Relaxed surfaces of CsGaSi9Ti4Zr2Te2 (P-4m2)

Miller indices refer to the conventional cell with roughly a = 3.6 Å, c = 26.4 Å. A slab's termination, or an adsorbate's site, needn't be the most stable one. Unless it was free, the lattice is the bulk crystal's, which may come from another functional.

A (001) slab (2 Cs, 2 Ga, 18 Si, 4 Te, 8 Ti and 4 Zr atoms), relaxed in r2SCAN+rVV10:
38
Lattice="5.1011 0 0 0 5.1011 0 0 0 42.6886" pbc="T T F"
Cs 2.551 0 8.26
Te 0 0 10.998
Te 2.551 2.551 10.998
Zr 2.551 0 12.507
Zr 0 2.551 12.483
Si 1.274 1.277 14.601
Si 3.827 1.277 14.605
Si 1.274 3.824 14.605
Si 3.827 3.825 14.601
Ti 0 0 16.584
Ti 2.551 2.551 16.584
Si 2.551 0 17.197
Si 0 2.551 17.199
Si 1.276 1.275 18.79
Si 3.826 3.826 18.79
Ti 3.826 1.275 19.293
Ti 1.276 3.826 19.293
Ga 0 0 21.344
Si 2.551 0 21.345
Si 0 2.551 21.344
Ga 2.551 2.551 21.344
Ti 1.275 1.276 23.395
Ti 3.826 3.826 23.395
Si 3.826 1.276 23.898
Si 1.275 3.826 23.898
Si 2.551 0 25.49
Si 0 2.551 25.492
Ti 0 0 26.105
Ti 2.551 2.551 26.105
Si 1.277 1.274 28.083
Si 3.825 1.274 28.088
Si 1.277 3.827 28.088
Si 3.824 3.827 28.083
Zr 2.551 0 30.205
Zr 0 2.551 30.181
Te 0 0 31.691
Te 2.551 2.551 31.691
Cs 0 2.551 34.428

A (111) slab (5 Cs, 5 Ga, 45 Si, 10 Te, 20 Ti and 10 Zr atoms), relaxed in r2SCAN+rVV10 with the first 33 atoms held:
95
Lattice="5.1011 0 0 2.5505 26.432 0 0 0 28.6733" pbc="T T F"
Ti 1.275 1.427 12.196
Si 3.826 1.924 12.244
Te 5.101 15.39 12.268
Zr 2.551 16.899 12.415
Si 1.275 6.089 12.648
Si 3.826 6.096 12.649
Ti 5.101 20.956 12.808
Si 2.551 21.569 12.867
Si 2.551 25.694 13.267
Ga 5.101 25.694 13.267
Si 5.101 3.387 13.667
Ti 2.551 3.999 13.727
Si 3.826 18.866 13.887
Si 6.376 18.859 13.886
Zr 5.101 8.056 14.12
Te 2.551 9.565 14.266
Si 6.376 23.031 14.29
Ti 3.826 23.528 14.339
Cs 5.101 12.355 14.537
Ti 3.826 1.181 14.735
Si 1.275 1.678 14.783
Te 2.551 15.144 14.807
Zr 5.101 16.653 14.953
Si 3.826 5.843 15.187
Si 1.275 5.85 15.187
Ti 2.551 20.71 15.347
Si 5.101 21.323 15.406
Ga 2.551 25.447 15.806
Si 5.101 25.447 15.806
Si 2.551 3.141 16.206
Ti 5.101 3.753 16.265
Si 3.826 18.613 16.425
Si 6.376 18.62 16.425
Cs 5.089 12.984 8.107
Ga 5.18 26.102 8.271
Si 2.629 26.2 8.378
Te 2.551 9.641 8.512
Si 5.108 3.878 8.591
Ti 2.558 4.365 8.864
Si 3.782 19.514 9.006
Si 6.33 19.541 9.015
Si 6.376 23.589 9.145
Zr 5.104 8.398 9.174
Te 2.529 15.795 9.307
Ti 3.809 24.035 9.377
Si 1.314 2.057 9.453
Ti 3.864 1.661 9.69
Zr 5.076 17.287 9.86
Si 5.044 21.733 10.014
Si 1.262 6.243 10.094
Si 3.849 6.243 10.112
Ti 2.497 21.324 10.337
Ga 2.52 25.916 10.803
Si 5.081 25.927 10.771
Si 2.524 3.542 11.168
Ti 5.115 4.175 11.261
Si 3.831 19.132 11.394
Si 6.36 19.131 11.402
Zr 2.555 8.287 11.536
Cs 2.552 12.653 11.455
Te 5.103 9.872 11.594
Si 3.861 23.2 11.752
Ti 6.378 23.75 11.824
Si 3.806 22.852 16.749
Zr 2.552 7.813 16.762
Ti 6.35 23.28 16.843
Te 5.102 9.293 16.972
Ti 1.296 0.979 17.21
Si 3.875 1.485 17.273
Te 5.101 14.829 17.48
Zr 2.553 16.429 17.547
Cs 2.552 12.051 17.649
Si 1.272 5.565 17.684
Si 3.844 5.574 17.691
Ti 5.119 20.537 17.8
Si 2.524 21.145 17.823
Ga 5.088 25.211 18.431
Si 2.547 25.188 18.644
Ti 2.541 3.389 18.697
Si 5.086 3.024 19.002
Si 3.851 18.479 18.974
Si 6.366 18.473 18.97
Ti 3.808 22.948 19.223
Zr 5.091 7.375 19.285
Si 6.353 22.601 19.425
Ti 3.854 0.789 19.637
Si 1.291 1.127 19.844
Te 2.541 8.863 19.854
Zr 5.104 16.309 19.896
Si 1.249 5.113 20.067
Si 3.806 5.142 20.076
Ti 2.523 20.395 20.165
Si 5.082 20.888 20.472
Te 2.553 15.068 20.561
Cs 5.097 11.688 20.963

A (113) slab (5 Cs, 5 Ga, 45 Si, 10 Te, 20 Ti and 10 Zr atoms), relaxed in r2SCAN+rVV10 with the first 33 atoms held:
95
Lattice="5.1011 0 0 2.5505 27.3987 0 0 0 28.6068" pbc="T T F"
Ti 1.275 0.19 12.437
Si 3.826 18.438 12.432
Si 6.376 18.431 12.43
Si 3.826 0.669 12.576
Te 2.551 14.61 12.646
Zr 2.551 7.06 13.107
Zr 5.101 16.065 13.07
Si 2.551 25.262 13.088
Ga 5.101 25.262 13.088
Te 5.101 8.515 13.53
Si 6.376 22.456 13.6
Si 1.275 4.687 13.745
Si 3.826 4.694 13.747
Ti 3.826 22.935 13.74
Si 5.101 1.843 14.246
Ti 2.551 19.979 14.208
Cs 2.551 11.206 14.313
Ti 2.551 2.434 14.417
Si 5.101 20.57 14.38
Si 3.826 17.719 14.879
Si 6.376 17.726 14.881
Ti 6.376 26.876 14.886
Si 3.826 27.356 15.025
Te 5.101 13.898 15.095
Zr 2.551 15.353 15.519
Ga 2.551 24.55 15.537
Si 5.101 24.55 15.537
Zr 5.101 6.348 15.556
Te 2.551 7.803 15.979
Si 3.826 21.744 16.049
Si 1.275 3.982 16.196
Si 3.826 3.975 16.194
Ti 6.376 22.223 16.189
Te 5.096 9.49 7.843
Cs 2.548 12.882 8.095
Zr 2.546 8.186 8.323
Ga 5.154 26.588 8.255
Si 2.598 26.601 8.37
Si 6.383 23.922 8.624
Si 1.281 5.885 8.897
Si 3.798 5.893 8.886
Ti 3.809 24.332 8.976
Si 5.082 3.239 9.3
Si 5.056 22.003 9.329
Ti 2.489 21.523 9.505
Ti 2.552 3.72 9.681
Si 1.312 1.32 9.828
Te 5.095 15.504 9.808
Ti 3.864 0.875 9.992
Si 3.797 19.227 10.011
Si 6.337 19.227 10.054
Zr 5.098 7.69 10.578
Zr 2.542 16.847 10.626
Ga 2.514 25.941 10.71
Si 5.075 25.948 10.672
Te 2.544 9.27 10.939
Si 3.829 23.095 11.19
Si 3.823 5.348 11.322
Si 1.279 5.353 11.32
Ti 6.348 23.608 11.299
Cs 5.099 12.038 11.356
Si 2.511 2.446 11.794
Ti 5.071 20.749 11.839
Ti 5.097 3.097 11.972
Si 2.53 21.219 11.973
Si 2.56 1.201 16.624
Ti 5.094 19.307 16.648
Ti 5.103 1.683 16.783
Si 2.494 19.929 16.766
Cs 5.098 10.374 17.262
Si 3.819 17.063 17.307
Si 6.368 17.054 17.297
Ti 3.826 26.24 17.292
Si 6.409 26.715 17.398
Te 2.539 13.142 17.69
Zr 2.552 5.582 17.995
Zr 5.091 14.721 18.048
Ga 5.073 23.843 18.122
Si 2.537 23.801 18.224
Ti 3.797 21.441 18.495
Si 1.269 3.2 18.569
Si 3.84 3.218 18.617
Si 6.344 21.054 18.636
Te 5.101 6.918 18.822
Ti 2.516 18.703 18.935
Ti 2.557 0.94 19.077
Si 5.13 0.515 19.241
Si 5.043 19.191 19.336
Ti 6.444 25.638 19.619
Si 3.792 16.529 19.738
Si 6.375 16.533 19.72
Si 3.881 26.011 19.931
Zr 2.545 14.234 20.301
Cs 2.547 9.545 20.531
Te 5.093 12.94 20.792

A (112) slab (5 Cs, 5 Ga, 45 Si, 10 Te, 20 Ti and 10 Zr atoms), relaxed in r2SCAN+rVV10:
95
Lattice="5.1011 0 0 0 26.7986 0 0 0 28.2077" pbc="T T F"
Cs 5.094 12.73 7.715
Te 2.559 9.24 8.024
Si 2.569 21.852 8.227
Ti 0.016 21.391 8.348
Si 1.248 1.876 8.431
Ti 3.799 1.423 8.558
Zr 0.014 8.01 8.642
Te 2.54 15.472 8.931
Si 1.273 19.235 8.959
Si 3.793 19.236 8.98
Ga 0.088 25.891 9.11
Si 2.643 25.971 9.101
Si 1.268 5.78 9.388
Si 3.827 5.788 9.433
Si 1.296 23.311 9.624
Zr 5.089 16.887 9.654
Si 2.544 3.281 9.881
Ti 3.839 23.614 9.96
Ti 5.094 3.658 10.271
Ti 2.559 20.844 10.714
Si 0.039 21.397 10.806
Ti 1.259 0.877 10.9
Si 3.775 1.352 11.016
Zr 2.541 7.695 10.959
Cs 2.542 12.063 10.962
Te 5.09 9.264 11.165
Si 1.255 18.593 11.37
Si 3.833 18.582 11.366
Si 0.038 25.414 11.603
Ga 2.597 25.417 11.597
Te 5.094 14.754 11.737
Si 1.254 5.424 11.876
Si 3.819 5.437 11.884
Zr 2.541 16.233 12.074
Si 3.842 22.67 12.331
Ti 1.299 23.15 12.383
Si 5.094 2.605 12.574
Ti 2.542 3.234 12.649
Ti 5.096 20.224 13.094
Si 2.554 20.828 13.236
Ti 3.835 0.319 13.341
Si 1.28 0.769 13.436
Zr 5.089 7.247 13.555
Te 2.54 8.701 13.816
Si 1.277 17.989 13.842
Si 3.806 17.991 13.842
Cs 5.089 11.457 14.104
Ga 0.036 24.857 14.104
Si 2.575 24.857 14.104
Si 1.277 4.926 14.365
Si 3.806 4.923 14.366
Te 2.54 14.213 14.392
Zr 5.089 15.668 14.653
Si 1.28 22.146 14.771
Ti 3.835 22.595 14.866
Si 2.554 2.086 14.971
Ti 5.096 2.691 15.114
Ti 2.542 19.681 15.559
Si 5.094 20.309 15.634
Ti 1.299 26.563 15.825
Si 3.842 0.245 15.877
Zr 2.541 6.682 16.134
Si 1.254 17.49 16.332
Si 3.819 17.477 16.323
Te 5.094 8.161 16.47
Si 0.038 24.299 16.605
Ga 2.597 24.297 16.61
Si 1.255 4.322 16.838
Si 3.833 4.333 16.842
Te 5.09 13.651 17.042
Cs 2.542 10.852 17.245
Zr 2.541 15.219 17.249
Si 3.775 21.562 17.192
Ti 1.259 22.038 17.308
Si 0.039 1.518 17.402
Ti 2.559 2.071 17.494
Ti 5.094 19.257 17.937
Ti 3.839 26.099 18.247
Si 2.544 19.634 18.327
Zr 5.089 6.028 18.554
Si 1.296 26.403 18.584
Si 1.268 17.135 18.82
Si 3.827 17.127 18.775
Si 2.643 23.743 19.107
Ga 0.088 23.822 19.098
Si 1.273 3.679 19.248
Si 3.793 3.678 19.228
Te 2.54 7.442 19.277
Zr 0.014 14.904 19.566
Ti 3.799 21.491 19.65
Si 1.248 21.039 19.776
Ti 0.016 1.524 19.86
Si 2.569 1.062 19.98
Te 2.559 13.675 20.184
Cs 5.094 10.184 20.493

A (113) slab (5 Cs, 5 Ga, 45 Si, 10 Te, 20 Ti and 10 Zr atoms), relaxed in r2SCAN+rVV10 with the first 42 atoms held:
95
Lattice="5.1011 0 0 2.5505 27.3987 0 0 0 29.8984" pbc="T T F"
Si 6.376 22.456 12.443
Si 1.275 4.687 12.587
Si 3.826 4.694 12.589
Ti 3.826 22.935 12.582
Si 5.101 1.843 13.088
Ti 2.551 19.979 13.051
Cs 2.551 11.206 13.155
Si 5.101 20.57 13.222
Ti 2.551 2.434 13.26
Si 3.826 17.719 13.721
Si 6.376 17.726 13.723
Ti 6.376 26.876 13.728
Te 5.101 13.898 13.938
Si 3.826 27.356 13.868
Zr 5.101 6.348 14.398
Zr 2.551 15.353 14.361
Ga 2.551 24.55 14.38
Si 5.101 24.55 14.38
Te 2.551 7.803 14.822
Si 3.826 21.744 14.892
Si 1.275 3.982 15.038
Si 3.826 3.975 15.036
Ti 6.376 22.223 15.031
Si 2.551 1.13 15.537
Ti 5.101 19.267 15.5
Cs 5.101 10.494 15.604
Ti 5.101 1.721 15.709
Si 2.551 19.858 15.672
Si 3.826 17.013 16.172
Si 6.376 17.006 16.17
Ti 3.826 26.164 16.177
Si 6.376 26.643 16.317
Te 2.551 13.185 16.387
Zr 2.551 5.635 16.847
Zr 5.101 14.641 16.81
Si 2.551 23.837 16.829
Ga 5.101 23.837 16.829
Te 5.101 7.091 17.271
Si 6.376 21.031 17.341
Si 1.275 3.263 17.485
Si 3.826 3.269 17.487
Ti 3.826 21.511 17.48
Si 5.094 3.236 8.204
Ti 2.545 3.647 8.575
Si 1.274 1.358 8.867
Ti 3.842 0.931 9.024
Te 2.561 8.861 9.146
Ga 2.678 25.835 9.419
Si 5.247 25.949 9.409
Zr 5.112 7.555 9.573
Cs 5.101 12.09 9.681
Si 3.854 23.151 9.883
Si 1.274 5.278 10.116
Si 3.857 5.279 10.117
Ti 6.393 23.593 10.221
Si 2.542 21.291 10.629
Si 2.549 2.435 10.733
Ti 5.074 20.783 10.773
Ti 5.131 3.037 10.883
Te 2.55 14.717 11.194
Ti 1.27 0.154 11.272
Si 3.816 18.463 11.325
Si 6.347 18.465 11.284
Si 3.823 0.532 11.463
Zr 2.557 7.042 11.883
Zr 5.101 16.105 11.921
Si 2.563 25.238 11.913
Ga 5.108 25.25 11.898
Te 5.104 8.604 12.219
Ti 2.551 18.597 17.939
Ti 2.512 0.912 18.069
Si 5.059 19.211 18.066
Si 5.056 0.452 18.283
Ti 6.387 25.484 18.521
Cs 2.547 9.655 18.588
Si 3.821 16.339 18.587
Si 6.377 16.343 18.595
Si 3.832 25.894 18.844
Te 5.094 12.419 18.971
Zr 5.08 4.799 19.317
Zr 2.547 14.004 19.336
Si 5.242 23.095 19.313
Ga 2.677 23.243 19.328
Si 1.223 2.4 19.731
Si 3.783 2.443 19.748
Ti 6.383 20.713 19.787
Si 3.813 20.297 19.952
Te 2.532 6.177 20.124
Ti 5.086 17.97 20.232
Si 2.503 18.436 20.631
Si 3.832 15.814 21.011
Si 6.347 15.802 21.03
Zr 5.1 13.508 21.587
Cs 5.085 8.791 21.819
Te 2.546 12.212 22.07

A (112) slab (5 Cs, 5 Ga, 45 Si, 10 Te, 20 Ti and 10 Zr atoms), relaxed in r2SCAN+rVV10 with the first 41 atoms held:
95
Lattice="5.1011 0 0 0 26.7986 0 0 0 29.8257" pbc="T T F"
Si 1.275 5.399 12.439
Si 3.826 5.406 12.441
Cs 2.551 11.943 12.409
Si 0 25.342 12.409
Ga 2.551 25.342 12.409
Te 0 14.694 12.942
Si 0 2.612 13.198
Zr 2.551 16.182 13.231
Si 3.826 22.595 13.175
Ti 2.551 3.216 13.315
Ti 1.275 23.085 13.27
Ti 0 20.184 14.007
Ti 3.826 0.315 14.052
Si 1.275 0.806 14.147
Zr 0 7.218 14.091
Si 2.551 20.788 14.124
Te 2.551 8.706 14.379
Si 1.275 4.921 14.944
Si 3.826 4.914 14.943
Cs 0 11.457 14.913
Si 1.275 17.994 14.881
Si 3.826 18.001 14.883
Ga 0 24.857 14.913
Si 2.551 24.857 14.913
Te 2.551 14.209 15.446
Si 2.551 2.127 15.702
Zr 0 15.697 15.735
Si 1.275 22.109 15.679
Ti 0 2.731 15.819
Ti 3.826 22.599 15.774
Ti 2.551 19.698 16.511
Zr 2.551 6.732 16.595
Si 0 20.303 16.628
Ti 1.275 26.628 16.555
Si 3.826 0.32 16.65
Te 0 8.22 16.883
Cs 2.551 10.972 17.417
Si 1.275 17.516 17.387
Si 3.826 17.509 17.385
Si 0 24.371 17.417
Ga 2.551 24.371 17.417
Si 5.097 3.561 8.209
Ti 2.547 3.996 8.541
Te 2.564 9.258 8.646
Cs 5.094 12.547 8.931
Si 1.272 1.744 9.04
Ti 3.84 1.34 9.234
Zr 0.015 7.989 9.183
Si 1.276 5.765 9.923
Si 3.859 5.767 9.925
Ga 0.11 25.694 9.858
Si 2.679 25.811 9.859
Te 2.531 15.327 10.135
Si 1.222 19.13 10.105
Si 3.779 19.091 10.086
Si 1.281 23.101 10.593
Zr 5.078 16.797 10.734
Si 2.551 2.991 10.799
Ti 0.031 3.603 10.894
Ti 3.833 23.536 10.877
Si 5.052 21.204 11.328
Ti 1.269 0.77 11.546
Zr 2.557 7.682 11.524
Ti 2.507 20.774 11.594
Si 3.825 1.157 11.698
Te 0.004 9.274 11.724
Si 1.257 18.497 12.438
Si 3.834 18.5 12.429
Si 1.257 4.417 17.388
Si 3.834 4.415 17.397
Te 0.004 13.641 18.102
Si 3.825 21.758 18.128
Ti 2.507 2.14 18.232
Zr 2.557 15.233 18.302
Ti 1.269 22.145 18.28
Si 5.052 1.711 18.498
Ti 0.031 19.312 18.932
Ti 3.833 26.177 18.949
Si 2.551 19.924 19.027
Zr 5.078 6.118 19.092
Si 1.281 26.613 19.233
Si 1.222 3.784 19.721
Si 3.779 3.824 19.74
Te 2.531 7.587 19.69
Si 1.276 17.149 19.902
Si 3.859 17.148 19.901
Si 2.679 23.903 19.966
Ga 0.11 24.019 19.968
Zr 0.015 14.925 20.642
Ti 3.84 21.574 20.592
Si 1.272 21.17 20.785
Cs 5.094 10.368 20.894
Te 2.564 13.657 21.18
Ti 2.547 18.918 21.285
Si 5.097 19.354 21.617

A (110) slab (5 Cs, 5 Ga, 45 Si, 10 Te, 20 Ti and 10 Zr atoms), relaxed in r2SCAN+rVV10 with the first 38 atoms held:
95
Lattice="5.1011 0 0 0 26.3086 0 0 0 27.8574" pbc="T T F"
Ti 1.275 2.052 12.016
Si 3.826 2.551 12.016
Si 1.275 6.736 12.016
Si 3.826 6.743 12.016
Si 1.275 19.566 12.016
Si 3.826 19.573 12.016
Si 1.275 23.757 12.016
Ti 3.826 24.257 12.016
Si 0 0 13.291
Ga 2.551 0 13.291
Si 0 4.144 13.291
Ti 2.551 4.76 13.291
Zr 0 8.836 13.291
Te 2.551 10.352 13.291
Cs 0 13.154 13.291
Te 2.551 15.957 13.291
Zr 0 17.473 13.291
Ti 2.551 21.549 13.291
Si 0 22.164 13.291
Ti 3.826 2.052 14.566
Si 1.275 2.551 14.566
Si 1.275 6.743 14.566
Si 3.826 6.736 14.566
Si 1.275 19.573 14.566
Si 3.826 19.566 14.566
Si 3.826 23.757 14.566
Ti 1.275 24.257 14.566
Ga 0 0 15.842
Si 2.551 0 15.842
Si 2.551 4.144 15.842
Ti 0 4.76 15.842
Zr 2.551 8.836 15.842
Te 0 10.352 15.842
Cs 2.551 13.154 15.842
Te 0 15.957 15.842
Zr 2.551 17.473 15.842
Ti 0 21.549 15.842
Si 2.551 22.164 15.842
Cs 0 13.154 6.846
Te 2.548 9.906 7.547
Te 2.553 16.403 7.547
Si 5.099 4.16 8.195
Si 0.002 22.148 8.195
Si 0 0 8.347
Ga 2.551 0 8.275
Zr 5.1 8.712 8.341
Zr 0.001 17.597 8.341
Ti 2.547 4.669 8.418
Ti 2.554 21.64 8.418
Si 1.301 2.436 9.227
Si 3.8 23.872 9.227
Ti 3.855 2.057 9.495
Si 1.256 6.654 9.46
Si 3.845 6.654 9.475
Si 1.256 19.654 9.475
Si 3.845 19.655 9.46
Ti 1.246 24.251 9.495
Cs 2.551 13.154 10.101
Te 0 10.426 10.601
Te 0 15.883 10.601
Zr 2.553 8.825 10.696
Zr 2.548 17.484 10.696
Ga 0 0 10.795
Si 2.551 0 10.774
Si 2.515 4.061 10.79
Ti 0.005 4.705 10.822
Ti 5.096 21.604 10.822
Si 2.586 22.248 10.79
Ti 1.302 2.091 17.045
Ti 3.799 24.217 17.045
Si 3.881 2.613 17.061
Si 1.272 6.708 17.053
Si 3.846 6.718 17.059
Si 1.256 19.591 17.059
Si 3.83 19.601 17.053
Si 1.22 23.696 17.061
Ti 2.541 4.651 18.296
Ti 2.56 21.658 18.296
Ga 2.551 0 18.422
Zr 5.093 8.695 18.41
Zr 0.008 17.614 18.41
Si 0 0 18.628
Si 5.087 4.317 18.649
Si 0.014 21.992 18.649
Te 2.543 10.21 18.72
Te 2.558 16.099 18.72
Cs 0 13.154 19.425
Ti 3.865 2.118 19.471
Si 1.256 6.531 19.467
Si 3.813 6.552 19.476
Si 1.288 19.757 19.476
Si 3.845 19.778 19.467
Ti 1.236 24.19 19.471
Si 1.299 2.503 19.654
Si 3.802 23.806 19.654

A (101) slab (3 Cs, 3 Ga, 27 Si, 6 Te, 12 Ti and 6 Zr atoms), relaxed in r2SCAN+rVV10 with the first 21 atoms held:
57
Lattice="3.607 0 0 0 26.5547 0 0 0 26.7929" pbc="T T F"
Ti 1.804 1.053 11.456
Ti 0 3.736 11.824
Zr 1.804 16.576 11.764
Si 0 18.656 12.049
Si 1.804 5.694 12.092
Si 1.804 21.224 12.401
Te 0 9.276 12.583
Ti 0 23.297 12.685
Si 1.804 25.33 12.964
Si 0 1.303 13.31
Te 0 14.829 13.345
Si 1.804 2.881 13.527
Si 1.804 18.404 13.835
Si 0 5.456 13.88
Ti 0 20.369 14.104
Zr 1.804 7.529 14.164
Si 1.804 22.557 14.404
Cs 1.804 11.808 14.751
Ga 0 25.085 14.751
Ti 1.804 0.563 15.029
Zr 1.804 16.086 15.337
Zr 1.804 17.327 8.299
Ti 0 4.166 8.519
Si 1.804 5.983 8.633
Si 0 19.309 8.585
Te 0 9.351 8.651
Si 1.804 21.889 8.819
Ti 0 23.788 9.185
Si 1.804 25.756 9.4
Si 0 1.722 9.62
Te 0 15.468 9.553
Si 1.804 3.258 9.99
Si 0 5.944 10.298
Cs 1.804 12.191 10.334
Si 1.804 18.996 10.27
Zr 1.804 8.045 10.492
Ti 0 20.98 10.579
Si 1.804 23.088 10.854
Ga 0 25.6 11.15
Ti 0 3.199 15.322
Si 1.804 5.144 15.642
Si 0 18.169 15.644
Si 1.804 20.734 15.932
Ti 0 22.763 16.24
Te 0 8.852 16.482
Si 1.804 24.768 16.572
Si 0 0.875 16.825
Te 0 14.468 17.064
Si 1.804 2.435 17.202
Si 1.804 18.053 17.299
Si 0 4.881 17.353
Ti 0 19.971 17.539
Zr 1.804 6.885 17.587
Si 1.804 21.895 17.987
Ti 1.804 0.054 18.338
Ga 0 24.574 18.375
Cs 1.804 11.804 18.664

A (103) slab (4 Cs, 4 Ga, 36 Si, 8 Te, 16 Ti and 8 Zr atoms), relaxed in r2SCAN+rVV10 with the first 29 atoms held:
76
Lattice="3.607 0 0 0 28.4471 0 0 0 29.819" pbc="T T F"
Te 0 8.201 12.825
Si 1.804 18.095 12.994
Ti 1.804 27.601 13.004
Si 0 4.178 13.12
Ti 0 23.119 13.111
Ti 0 19.929 13.749
Zr 1.804 6.114 13.916
Zr 1.804 15.473 13.866
Si 1.804 25.017 13.891
Ti 0 1.658 14.034
Si 1.804 21.971 14.589
Si 0 17.415 14.665
Si 1.804 3.485 14.786
Si 0 27.377 14.862
Te 0 13.385 14.957
Si 1.804 0.403 15.468
Cs 1.804 10.107 15.559
Ga 0 24.331 15.559
Si 1.804 19.812 15.651
Te 0 6.829 16.161
Si 1.804 16.723 16.33
Ti 1.804 26.229 16.34
Ti 0 21.747 16.446
Si 0 2.806 16.456
Ti 0 18.557 17.084
Zr 1.804 14.101 17.202
Si 1.804 23.645 17.227
Zr 1.804 4.742 17.252
Ti 0 0.286 17.37
Si 0 1.858 8.337
Cs 1.804 12.446 8.292
Si 1.804 3.314 8.752
Ga 0 27.014 8.791
Si 1.804 22.712 9.047
Te 0 9.438 9.212
Si 1.804 19.436 9.725
Ti 1.804 0.553 9.754
Si 0 5.423 9.85
Ti 0 24.427 9.764
Si 1.804 26.361 10.434
Zr 1.804 7.489 10.523
Ti 0 21.358 10.49
Zr 1.804 16.929 10.608
Ti 0 2.969 10.82
Te 0 14.732 11.315
Si 0 18.85 11.298
Si 1.804 23.323 11.289
Si 1.804 4.857 11.436
Si 0 0.224 11.526
Cs 1.804 11.432 12.017
Si 1.804 1.721 12.169
Ga 0 25.716 12.178
Si 1.804 21.157 12.325
Si 1.804 20.728 17.944
Si 0 16.06 17.97
Si 1.804 2.102 18.076
Si 0 26.023 18.156
Te 0 12.064 18.505
Si 1.804 27.501 18.771
Si 1.804 18.556 18.911
Ga 0 22.994 18.922
Ti 1.804 24.892 19.55
Te 0 5.409 19.658
Si 1.804 15.423 19.691
Si 0 1.381 19.773
Ti 0 20.409 19.774
Cs 1.804 8.783 20.028
Ti 0 17.332 20.302
Zr 1.804 3.285 20.456
Ti 0 27.383 20.53
Si 1.804 22.465 20.572
Zr 1.804 12.866 20.738
Si 1.804 19.023 21.173
Si 1.804 0.726 21.306
Si 0 14.958 21.286
Te 0 11.208 22.304

A (100) slab (3 Cs, 3 Ga, 27 Si, 6 Te, 12 Ti and 6 Zr atoms), relaxed in r2SCAN+rVV10 with the first 19 atoms held:
57
Lattice="3.607 0 0 0 26.3086 0 0 0 25.3975" pbc="T T F"
Ga 0 0 11.797
Ti 1.804 2.052 11.797
Ti 0 4.76 11.797
Si 1.804 6.736 11.797
Te 0 10.352 11.797
Te 0 15.957 11.797
Si 1.804 19.566 11.797
Ti 0 21.549 11.797
Si 1.804 23.757 11.797
Si 1.804 0 13.601
Si 0 2.551 13.601
Si 1.804 4.144 13.601
Si 0 6.743 13.601
Zr 1.804 8.836 13.601
Cs 1.804 13.154 13.601
Zr 1.804 17.473 13.601
Si 0 19.573 13.601
Si 1.804 22.164 13.601
Ti 0 24.257 13.601
Te 0 9.893 7.887
Te 0 16.476 7.87
Ga 0 0.08 8.123
Si 1.804 23.577 8.163
Ti 1.804 2.085 8.349
Si 1.804 6.526 8.317
Si 1.804 19.744 8.296
Ti 0 21.646 8.32
Ti 0 4.667 8.378
Cs 1.804 13.175 8.724
Zr 1.804 8.857 9.892
Zr 1.804 17.464 9.894
Si 1.804 26.272 9.922
Si 0 2.502 10.04
Si 0 6.739 9.981
Si 0 19.579 9.973
Si 1.804 22.149 10.038
Ti 0 24.211 9.992
Si 1.804 4.146 10.052
Ti 0 4.665 15.308
Ga 0 0.049 15.432
Ti 1.804 2.069 15.354
Si 1.804 6.638 15.393
Si 1.804 19.624 15.42
Ti 0 21.662 15.389
Si 1.804 23.807 15.379
Te 0 10.308 15.683
Te 0 15.916 15.667
Si 0 6.53 17.137
Zr 1.804 17.661 17.13
Si 0 19.676 17.1
Ti 0 24.29 17.12
Si 1.804 0.006 17.187
Zr 1.804 8.56 17.166
Si 1.804 22.365 17.239
Si 0 2.539 17.282
Si 1.804 4.104 17.252
Cs 1.804 13.115 17.675
